Relaxed structures: P-4m2 AlInAs2(001) [zincblende (100)] on Pnma SrSnO3(010)

2 cells of AlInAs2(001) on 1 of SrSnO3(010), with [110] along [001]; the film is strained by −2.3% and −2.3% in the plane and +2.5% along its normal. The learned potential PET-MAD placed the film on the substrate, for up to three pairs of terminations. DFT then relaxed up to 6 Å on each side of the interface, with the rest of the substrate held and the rest of the film rigid, and the same atoms of each slab alone.

The interface (8 Al, 16 As, 8 In, 30 O, 10 Sn and 10 Sr atoms), relaxed in r2SCAN+rVV10:
82
Lattice="5.7181 0 0 0 5.7189 0 0 0 56" pbc="T T F"
O 0.296 0.087 6.929
O 2.564 2.946 6.93
Sr 0.093 2.667 7.104
Sr 2.773 5.524 7.105
O 4.036 1.17 8.729
O 4.541 4.031 8.725
Sn 2.87 2.846 8.943
Sn 5.71 5.705 8.941
O 1.186 1.665 9.222
O 1.673 4.523 9.22
Sr 2.837 0.162 10.999
O 3.232 2.777 10.972
Sr 0.024 3.024 10.999
O 5.347 5.635 10.971
O 1.242 1.615 12.711
O 1.617 4.475 12.711
Sn 0 0 12.993
Sn 2.859 2.859 12.993
O 4.101 1.244 13.275
O 4.476 4.103 13.275
O 0.38 0.071 15.013
Sr 5.689 2.712 15.013
O 2.479 2.93 15.013
Sr 2.888 5.571 15.013
O 4.101 1.244 16.751
O 4.476 4.103 16.751
Sn 0 0 17.034
Sn 2.859 2.859 17.034
O 1.242 1.615 17.316
O 1.617 4.475 17.316
Sr 2.83 0.148 19.054
O 3.24 2.789 19.054
Sr 0.029 3.007 19.054
O 5.338 5.648 19.054
O 1.257 1.605 20.789
O 1.614 4.469 20.78
Sn 2.862 2.865 21.073
Sn 0.002 5.712 21.065
O 4.117 1.258 21.347
O 4.478 4.104 21.336
O 0.396 0.081 23.082
Sr 5.704 2.668 23.054
O 2.459 2.945 23.1
Sr 2.881 5.596 23.063
O 4.494 4.117 24.614
O 4.093 1.245 24.806
Sn 2.92 2.925 25.106
Sn 5.655 5.682 25.071
O 1.244 1.654 25.349
O 1.847 4.701 25.375
In 2.135 0.498 26.963
As 3.331 2.631 27.835
As 5.613 5.093 27.83
Al 1.622 3.855 29.176
Al 4.592 1.054 29.265
As 3.063 5.339 30.589
As 0.258 2.482 30.653
In 1.659 1.044 32.253
In 4.518 3.903 32.253
As 3.087 2.475 33.891
As 0.228 5.335 33.891
Al 4.516 1.042 35.276
Al 1.657 3.901 35.276
As 0.226 2.473 36.659
As 3.085 5.332 36.659
In 1.659 1.044 38.298
In 4.518 3.903 38.298
As 3.087 2.475 39.936
As 0.228 5.335 39.936
Al 4.516 1.042 41.321
Al 1.657 3.901 41.321
As 0.226 2.473 42.704
As 3.085 5.332 42.704
In 1.659 1.044 44.343
In 4.518 3.903 44.343
As 3.103 2.486 45.976
As 0.218 5.319 45.974
Al 4.518 1.038 47.385
Al 1.656 3.899 47.388
As 0.534 2.161 48.843
As 2.78 5.639 48.842
In 4.508 3.891 49.09

The strained slab of P-4m2 AlInAs2(001) [zincblende (100)] alone (8 Al, 16 As and 8 In atoms), relaxed in r2SCAN+rVV10:
32
Lattice="5.7181 0 0 0 5.7189 0 0 0 35.84" pbc="T T F"
In 1.671 1.034 7.045
As 3.398 2.763 7.381
As 5.66 5.026 7.382
Al 4.529 1.034 8.846
Al 1.67 3.894 8.846
As 0.252 2.453 10.247
As 3.091 5.332 10.247
In 1.671 1.032 11.878
In 4.53 3.891 11.878
As 3.099 2.463 13.516
As 0.24 5.322 13.516
Al 4.528 1.03 14.901
Al 1.669 3.889 14.901
As 0.239 2.46 16.285
As 3.098 5.32 16.285
In 1.671 1.032 17.924
In 4.53 3.891 17.924
As 3.099 2.463 19.561
As 0.24 5.322 19.561
Al 4.528 1.03 20.946
Al 1.669 3.889 20.946
As 0.239 2.46 22.33
As 3.098 5.32 22.33
In 1.671 1.032 23.969
In 4.53 3.891 23.969
As 3.116 2.474 25.602
As 0.23 5.306 25.599
Al 4.53 1.026 27.011
Al 1.669 3.887 27.013
As 0.546 2.149 28.469
As 2.792 5.627 28.467
In 4.521 3.879 28.715

The interface (8 Al, 16 As, 8 In, 30 O, 10 Sn and 10 Sr atoms), relaxed in r2SCAN+rVV10:
82
Lattice="5.7181 0 0 0 5.7189 0 0 0 56" pbc="T T F"
O 1.213 1.623 6.724
O 1.645 4.479 6.737
Sn 2.814 2.834 6.976
Sn 0.049 5.696 6.979
O 4.166 1.301 7.178
O 4.414 4.16 7.178
Sr 5.685 2.729 8.9
Sr 2.895 5.586 8.901
O 0.363 0.06 8.974
O 2.499 2.912 8.973
O 4.093 1.233 10.695
O 4.484 4.094 10.691
Sn 5.715 0 10.986
Sn 2.863 2.859 10.986
O 1.242 1.615 11.262
O 1.617 4.475 11.262
Sr 2.83 0.148 13
O 3.24 2.789 13
Sr 0.029 3.007 13
O 5.338 5.648 13
O 1.242 1.615 14.738
O 1.617 4.475 14.738
Sn 0 0 15.02
Sn 2.859 2.859 15.02
O 4.101 1.244 15.303
O 4.476 4.103 15.303
O 0.38 0.071 17.041
Sr 5.689 2.712 17.041
O 2.479 2.93 17.041
Sr 2.888 5.571 17.041
O 4.101 1.244 18.779
O 4.476 4.103 18.779
Sn 0 0 19.061
Sn 2.859 2.859 19.061
O 1.242 1.615 19.343
O 1.617 4.475 19.343
Sr 2.838 0.165 21.048
O 3.232 2.773 21.089
Sr 0.027 3.012 21.065
O 5.332 5.647 21.068
O 1.208 1.627 22.841
O 1.662 4.536 22.787
Sn 2.865 2.859 23.112
Sn 0.013 5.702 23.084
O 4.551 4.059 23.342
O 4.102 1.206 23.373
Sr 0.07 2.658 25.008
Sr 2.922 5.503 25.004
O 2.49 3.038 25.058
O 0.273 0.039 25.193
In 0.435 5.347 27.313
As 2.34 1.126 28.017
As 4.628 3.459 27.996
Al 0.634 2.322 29.436
Al 3.445 5.145 29.461
As 4.932 0.85 30.821
As 2.043 3.721 30.856
In 3.489 2.288 32.466
In 0.63 5.148 32.466
As 2.058 0.86 34.104
As 4.917 3.719 34.104
Al 0.627 2.286 35.489
Al 3.487 5.146 35.489
As 4.915 0.857 36.873
As 2.057 3.717 36.873
In 3.489 2.288 38.512
In 0.63 5.148 38.512
As 2.058 0.86 40.149
As 4.917 3.719 40.149
Al 0.627 2.286 41.534
Al 3.487 5.146 41.534
As 4.915 0.857 42.918
As 2.057 3.717 42.918
In 3.489 2.288 44.557
In 0.63 5.148 44.557
As 2.074 0.871 46.19
As 4.907 3.703 46.187
Al 0.627 2.284 47.601
Al 3.489 5.142 47.599
As 5.223 0.546 49.057
As 1.751 4.024 49.055
In 3.479 2.276 49.303
